Relaxed structures from a DFT study of CHCCHCHC adsorbed on N-terminated ε-TaN(10-11)

They can include metastable forms and reference structures, such as a clean host or a free molecule. Learned potentials proposed many of the starting structures, and made any amorphous part.

A slab (C5H3N48Ta48), relaxed in rev-vdW-DF2 with the first 56 atoms held:
104
Lattice="10.7408 0 0 0 10.4199 0 0 0 25" pbc="T T F"
N 3.712 1.023 6
N 9.083 3.628 6
N 3.712 6.233 6
N 9.083 8.838 6
Ta 5.541 0 6.553
Ta 0.17 2.605 6.553
Ta 5.541 5.21 6.553
Ta 0.17 7.815 6.553
Ta 2.224 0 6.961
N 7.594 0.559 6.961
Ta 7.594 2.605 6.961
N 2.224 3.164 6.961
Ta 2.224 5.21 6.961
N 7.594 5.769 6.961
Ta 7.594 7.815 6.961
N 2.224 8.374 6.961
Ta 9.648 0 7.369
Ta 4.277 2.605 7.369
Ta 9.648 5.21 7.369
Ta 4.277 7.815 7.369
N 0.735 1.023 7.922
N 6.106 3.628 7.922
N 0.735 6.233 7.922
N 6.106 8.838 7.922
N 5.292 1.023 8.447
N 10.662 3.628 8.447
N 5.292 6.233 8.447
N 10.662 8.838 8.447
Ta 7.12 0 9
Ta 1.75 2.605 9
Ta 7.12 5.21 9
Ta 1.75 7.815 9
Ta 3.803 0 9.408
N 9.174 0.559 9.408
Ta 9.174 2.605 9.408
N 3.803 3.164 9.408
Ta 3.803 5.21 9.408
N 9.174 5.769 9.408
Ta 9.174 7.815 9.408
N 3.803 8.374 9.408
Ta 0.486 0 9.816
Ta 5.857 2.605 9.816
Ta 0.486 5.21 9.816
Ta 5.857 7.815 9.816
N 2.315 1.023 10.369
N 7.685 3.628 10.369
N 2.315 6.233 10.369
N 7.685 8.838 10.369
N 6.872 1.023 10.894
N 1.501 3.628 10.894
N 6.872 6.233 10.894
N 1.501 8.838 10.894
Ta 8.7 0 11.447
Ta 3.33 2.605 11.447
Ta 8.7 5.21 11.447
Ta 3.33 7.815 11.447
Ta 0.012 2.602 11.834
Ta 0.013 7.81 11.843
Ta 5.393 10.398 11.846
N 0.01 0.565 11.854
N 5.385 3.155 11.883
Ta 5.389 5.203 11.868
N 0.016 5.77 11.856
N 5.385 8.359 11.85
Ta 7.429 2.588 12.293
Ta 2.068 5.219 12.267
Ta 7.44 7.815 12.263
Ta 2.06 10.414 12.261
N 3.892 0.989 12.789
N 9.278 3.634 12.804
N 3.893 6.238 12.789
N 9.277 8.844 12.793
N 3.062 3.613 13.316
N 8.412 6.215 13.333
N 3.045 8.81 13.31
N 8.431 1.01 13.371
Ta 10.375 0.026 13.933
Ta 4.865 2.563 13.93
Ta 10.365 5.256 13.929
Ta 4.968 7.801 13.922
N 1.653 0.566 14.328
N 6.849 3.189 14.348
Ta 6.882 5.262 14.322
N 1.605 5.846 14.289
Ta 1.487 7.841 14.263
N 7.005 8.398 14.312
Ta 6.858 10.399 14.258
Ta 1.554 2.619 14.369
Ta 9.169 2.657 14.641
Ta 3.65 5.186 14.643
Ta 9.099 7.859 14.598
Ta 3.714 10.381 14.596
N 5.356 0.908 15.148
N 5.367 6.208 15.13
N 0.02 3.659 15.177
N 10.731 8.8 15.176
C 7.476 3.292 15.662
C 3.054 3.119 15.896
C 4.398 3.572 15.896
C 6.708 3.496 16.846
H 2.657 2.755 16.869
C 5.337 3.531 16.967
H 7.302 3.546 17.762
H 4.926 3.51 17.985

A slab (C5H3N48Ta48), relaxed in rev-vdW-DF2 with the first 56 atoms held:
104
Lattice="10.7408 0 0 0 10.4199 0 0 0 25" pbc="T T F"
N 3.712 1.023 6
N 9.083 3.628 6
N 3.712 6.233 6
N 9.083 8.838 6
Ta 5.541 0 6.553
Ta 0.17 2.605 6.553
Ta 5.541 5.21 6.553
Ta 0.17 7.815 6.553
Ta 2.224 0 6.961
N 7.594 0.559 6.961
Ta 7.594 2.605 6.961
N 2.224 3.164 6.961
Ta 2.224 5.21 6.961
N 7.594 5.769 6.961
Ta 7.594 7.815 6.961
N 2.224 8.374 6.961
Ta 9.648 0 7.369
Ta 4.277 2.605 7.369
Ta 9.648 5.21 7.369
Ta 4.277 7.815 7.369
N 0.735 1.023 7.922
N 6.106 3.628 7.922
N 0.735 6.233 7.922
N 6.106 8.838 7.922
N 5.292 1.023 8.447
N 10.662 3.628 8.447
N 5.292 6.233 8.447
N 10.662 8.838 8.447
Ta 7.12 0 9
Ta 1.75 2.605 9
Ta 7.12 5.21 9
Ta 1.75 7.815 9
Ta 3.803 0 9.408
N 9.174 0.559 9.408
Ta 9.174 2.605 9.408
N 3.803 3.164 9.408
Ta 3.803 5.21 9.408
N 9.174 5.769 9.408
Ta 9.174 7.815 9.408
N 3.803 8.374 9.408
Ta 0.486 0 9.816
Ta 5.857 2.605 9.816
Ta 0.486 5.21 9.816
Ta 5.857 7.815 9.816
N 2.315 1.023 10.369
N 7.685 3.628 10.369
N 2.315 6.233 10.369
N 7.685 8.838 10.369
N 6.872 1.023 10.894
N 1.501 3.628 10.894
N 6.872 6.233 10.894
N 1.501 8.838 10.894
Ta 8.7 0 11.447
Ta 3.33 2.605 11.447
Ta 8.7 5.21 11.447
Ta 3.33 7.815 11.447
Ta 0.012 2.61 11.843
Ta 5.387 5.187 11.843
N 0.018 5.779 11.843
Ta 0.004 7.82 11.828
N 0.019 0.578 11.863
N 5.382 3.142 11.852
N 5.373 8.36 11.877
Ta 5.385 10.403 11.867
Ta 2.067 0.023 12.288
Ta 7.441 2.595 12.259
Ta 2.075 5.21 12.261
Ta 7.427 7.818 12.272
N 3.89 1.023 12.8
N 9.269 3.635 12.793
N 3.919 6.238 12.79
N 9.285 8.849 12.798
N 8.425 0.998 13.332
N 3.081 3.593 13.324
N 8.417 6.228 13.321
N 3.034 8.793 13.322
Ta 4.985 2.547 13.902
Ta 10.347 5.248 13.921
Ta 10.388 0.055 13.957
Ta 4.953 7.757 13.973
Ta 6.895 5.169 14.226
N 1.562 5.788 14.217
N 7.002 3.143 14.323
N 6.989 8.413 14.32
Ta 6.869 10.418 14.256
N 1.656 0.663 14.361
Ta 1.551 7.816 14.417
Ta 1.575 2.729 14.474
Ta 9.099 2.653 14.6
Ta 9.112 7.882 14.6
Ta 3.665 5.172 14.698
Ta 3.652 10.318 14.668
N 5.345 0.913 15.144
N 5.481 6.119 15.119
N 10.653 3.661 15.2
N 10.719 8.822 15.199
C 2.999 7.208 15.891
C 3.554 8.562 15.919
C 2.607 3.833 15.969
C 3.047 4.753 16.94
C 3.279 6.184 16.859
H 3.929 8.892 16.914
H 3.974 6.507 17.646
H 3.522 4.336 17.842

A slab (C5H3N48Ta48), relaxed in rev-vdW-DF2 with the first 56 atoms held:
104
Lattice="10.7408 0 0 0 10.4199 0 0 0 25" pbc="T T F"
N 3.712 1.023 6
N 9.083 3.628 6
N 3.712 6.233 6
N 9.083 8.838 6
Ta 5.541 0 6.553
Ta 0.17 2.605 6.553
Ta 5.541 5.21 6.553
Ta 0.17 7.815 6.553
Ta 2.224 0 6.961
N 7.594 0.559 6.961
Ta 7.594 2.605 6.961
N 2.224 3.164 6.961
Ta 2.224 5.21 6.961
N 7.594 5.769 6.961
Ta 7.594 7.815 6.961
N 2.224 8.374 6.961
Ta 9.648 0 7.369
Ta 4.277 2.605 7.369
Ta 9.648 5.21 7.369
Ta 4.277 7.815 7.369
N 0.735 1.023 7.922
N 6.106 3.628 7.922
N 0.735 6.233 7.922
N 6.106 8.838 7.922
N 5.292 1.023 8.447
N 10.662 3.628 8.447
N 5.292 6.233 8.447
N 10.662 8.838 8.447
Ta 7.12 0 9
Ta 1.75 2.605 9
Ta 7.12 5.21 9
Ta 1.75 7.815 9
Ta 3.803 0 9.408
N 9.174 0.559 9.408
Ta 9.174 2.605 9.408
N 3.803 3.164 9.408
Ta 3.803 5.21 9.408
N 9.174 5.769 9.408
Ta 9.174 7.815 9.408
N 3.803 8.374 9.408
Ta 0.486 0 9.816
Ta 5.857 2.605 9.816
Ta 0.486 5.21 9.816
Ta 5.857 7.815 9.816
N 2.315 1.023 10.369
N 7.685 3.628 10.369
N 2.315 6.233 10.369
N 7.685 8.838 10.369
N 6.872 1.023 10.894
N 1.501 3.628 10.894
N 6.872 6.233 10.894
N 1.501 8.838 10.894
Ta 8.7 0 11.447
Ta 3.33 2.605 11.447
Ta 8.7 5.21 11.447
Ta 3.33 7.815 11.447
Ta 0.023 2.594 11.845
Ta 0.01 7.814 11.847
N 0.014 0.551 11.858
N 5.376 3.158 11.889
Ta 5.401 5.19 11.875
N 0.006 5.777 11.853
N 5.379 8.363 11.864
Ta 5.386 10.414 11.873
Ta 2.076 0.024 12.264
Ta 7.442 2.58 12.252
Ta 2.055 5.223 12.254
Ta 7.431 7.814 12.268
N 3.905 1.043 12.835
N 9.279 3.623 12.781
N 3.894 6.234 12.804
N 9.271 8.833 12.8
N 8.43 0.996 13.326
N 8.412 6.212 13.328
N 3.057 8.854 13.256
N 3.036 3.622 13.379
Ta 10.355 0.006 13.942
Ta 10.32 5.247 13.928
Ta 4.991 2.64 14.039
Ta 4.964 7.808 13.96
Ta 6.94 5.123 14.236
N 1.632 0.584 14.328
Ta 1.471 2.59 14.266
N 7.051 3.127 14.274
N 1.562 5.839 14.314
N 6.985 8.396 14.326
Ta 6.874 10.418 14.27
Ta 1.577 7.88 14.35
Ta 9.116 2.633 14.584
Ta 3.523 5.272 14.618
Ta 9.104 7.851 14.604
Ta 3.694 10.32 14.654
N 5.358 0.892 15.185
N 0.007 3.599 15.155
N 5.473 6.159 15.227
N 10.74 8.799 15.177
C 3.448 8.169 15.611
C 4.807 3.965 15.949
C 4.883 5.395 16.264
H 4.328 3.377 16.747
C 3.365 7.403 16.809
C 3.841 6.076 17.019
H 2.757 7.803 17.635
H 3.432 5.526 17.871

A slab (C5H3N48Ta48), relaxed in rev-vdW-DF2 with the first 56 atoms held:
104
Lattice="10.7408 0 0 0 10.4199 0 0 0 25" pbc="T T F"
N 3.712 1.023 6
N 9.083 3.628 6
N 3.712 6.233 6
N 9.083 8.838 6
Ta 5.541 0 6.553
Ta 0.17 2.605 6.553
Ta 5.541 5.21 6.553
Ta 0.17 7.815 6.553
Ta 2.224 0 6.961
N 7.594 0.559 6.961
Ta 7.594 2.605 6.961
N 2.224 3.164 6.961
Ta 2.224 5.21 6.961
N 7.594 5.769 6.961
Ta 7.594 7.815 6.961
N 2.224 8.374 6.961
Ta 9.648 0 7.369
Ta 4.277 2.605 7.369
Ta 9.648 5.21 7.369
Ta 4.277 7.815 7.369
N 0.735 1.023 7.922
N 6.106 3.628 7.922
N 0.735 6.233 7.922
N 6.106 8.838 7.922
N 5.292 1.023 8.447
N 10.662 3.628 8.447
N 5.292 6.233 8.447
N 10.662 8.838 8.447
Ta 7.12 0 9
Ta 1.75 2.605 9
Ta 7.12 5.21 9
Ta 1.75 7.815 9
Ta 3.803 0 9.408
N 9.174 0.559 9.408
Ta 9.174 2.605 9.408
N 3.803 3.164 9.408
Ta 3.803 5.21 9.408
N 9.174 5.769 9.408
Ta 9.174 7.815 9.408
N 3.803 8.374 9.408
Ta 0.486 0 9.816
Ta 5.857 2.605 9.816
Ta 0.486 5.21 9.816
Ta 5.857 7.815 9.816
N 2.315 1.023 10.369
N 7.685 3.628 10.369
N 2.315 6.233 10.369
N 7.685 8.838 10.369
N 6.872 1.023 10.894
N 1.501 3.628 10.894
N 6.872 6.233 10.894
N 1.501 8.838 10.894
Ta 8.7 0 11.447
Ta 3.33 2.605 11.447
Ta 8.7 5.21 11.447
Ta 3.33 7.815 11.447
Ta 5.379 0 11.84
Ta 0.019 7.803 11.845
N 0.01 0.545 11.869
Ta 0.021 2.585 11.86
N 5.38 3.166 11.863
Ta 5.393 5.207 11.866
N 0.005 5.758 11.855
N 5.393 8.379 11.861
Ta 7.429 2.619 12.261
Ta 2.062 5.206 12.269
Ta 7.453 7.812 12.26
Ta 2.059 10.414 12.27
N 3.906 1.022 12.803
N 9.266 3.614 12.799
N 3.9 6.237 12.805
N 9.278 8.852 12.793
N 8.411 1.026 13.253
N 3.046 3.604 13.333
N 3.04 8.815 13.328
N 8.428 6.173 13.371
Ta 4.978 2.623 13.948
Ta 10.355 5.119 13.919
Ta 4.978 7.861 13.934
Ta 10.302 10.357 13.969
Ta 1.492 7.776 14.249
N 6.978 8.456 14.241
N 1.6 0.572 14.317
Ta 1.511 2.579 14.264
N 6.997 3.215 14.324
Ta 6.877 5.237 14.327
N 1.624 5.754 14.332
Ta 6.947 0.042 14.362
Ta 3.734 0.034 14.608
Ta 9.005 2.509 14.646
Ta 3.734 5.242 14.6
Ta 8.99 7.778 14.729
N 0.031 8.714 15.116
N 5.364 0.982 15.172
N 10.706 3.484 15.154
N 5.339 6.228 15.172
C 8.777 0.442 15.629
C 8.358 6.669 16.506
C 8.448 7.99 16.712
C 8.664 0.005 17.007
H 8.183 5.819 17.175
C 8.457 9.157 17.526
H 8.681 0.807 17.762
H 8.324 9.068 18.613

A slab (C5H3N48Ta48), relaxed in rev-vdW-DF2 with the first 56 atoms held:
104
Lattice="10.7408 0 0 0 10.4199 0 0 0 25" pbc="T T F"
N 3.712 1.023 6
N 9.083 3.628 6
N 3.712 6.233 6
N 9.083 8.838 6
Ta 5.541 0 6.553
Ta 0.17 2.605 6.553
Ta 5.541 5.21 6.553
Ta 0.17 7.815 6.553
Ta 2.224 0 6.961
N 7.594 0.559 6.961
Ta 7.594 2.605 6.961
N 2.224 3.164 6.961
Ta 2.224 5.21 6.961
N 7.594 5.769 6.961
Ta 7.594 7.815 6.961
N 2.224 8.374 6.961
Ta 9.648 0 7.369
Ta 4.277 2.605 7.369
Ta 9.648 5.21 7.369
Ta 4.277 7.815 7.369
N 0.735 1.023 7.922
N 6.106 3.628 7.922
N 0.735 6.233 7.922
N 6.106 8.838 7.922
N 5.292 1.023 8.447
N 10.662 3.628 8.447
N 5.292 6.233 8.447
N 10.662 8.838 8.447
Ta 7.12 0 9
Ta 1.75 2.605 9
Ta 7.12 5.21 9
Ta 1.75 7.815 9
Ta 3.803 0 9.408
N 9.174 0.559 9.408
Ta 9.174 2.605 9.408
N 3.803 3.164 9.408
Ta 3.803 5.21 9.408
N 9.174 5.769 9.408
Ta 9.174 7.815 9.408
N 3.803 8.374 9.408
Ta 0.486 0 9.816
Ta 5.857 2.605 9.816
Ta 0.486 5.21 9.816
Ta 5.857 7.815 9.816
N 2.315 1.023 10.369
N 7.685 3.628 10.369
N 2.315 6.233 10.369
N 7.685 8.838 10.369
N 6.872 1.023 10.894
N 1.501 3.628 10.894
N 6.872 6.233 10.894
N 1.501 8.838 10.894
Ta 8.7 0 11.447
Ta 3.33 2.605 11.447
Ta 8.7 5.21 11.447
Ta 3.33 7.815 11.447
Ta 0.006 7.801 11.829
N 0.018 0.55 11.86
Ta 0.022 2.592 11.851
N 5.374 3.15 11.852
Ta 5.4 5.188 11.86
N 0.009 5.76 11.852
N 5.375 8.377 11.854
Ta 5.385 10.418 11.864
Ta 2.072 0.015 12.273
Ta 7.438 2.592 12.257
Ta 2.074 5.201 12.261
Ta 7.426 7.816 12.277
N 3.898 1.045 12.793
N 9.271 3.617 12.79
N 3.916 6.249 12.787
N 9.282 8.825 12.791
N 8.44 0.995 13.313
N 8.407 6.199 13.339
N 3.07 3.62 13.386
N 3.026 8.825 13.364
Ta 4.984 2.567 13.925
Ta 10.32 5.219 13.927
Ta 4.935 7.853 13.928
Ta 10.369 10.412 13.94
Ta 6.889 0.031 14.265
N 1.629 0.612 14.321
Ta 1.483 2.617 14.267
N 7.02 3.064 14.323
Ta 6.937 5.098 14.299
N 1.575 5.736 14.289
N 7 8.45 14.309
Ta 1.533 7.753 14.354
Ta 9.095 2.614 14.594
Ta 3.659 5.292 14.636
Ta 9.097 7.855 14.601
Ta 3.671 10.409 14.686
N 5.524 6.309 15.098
N 5.36 0.954 15.157
N 10.73 3.572 15.168
N 0.002 8.766 15.177
C 3.229 7.484 15.803
C 4.067 8.671 15.92
C 5.559 5.332 16.073
C 3.313 6.278 16.675
H 4.781 8.682 16.761
C 4.414 5.376 16.921
H 2.388 6.021 17.203
H 4.253 4.57 17.641
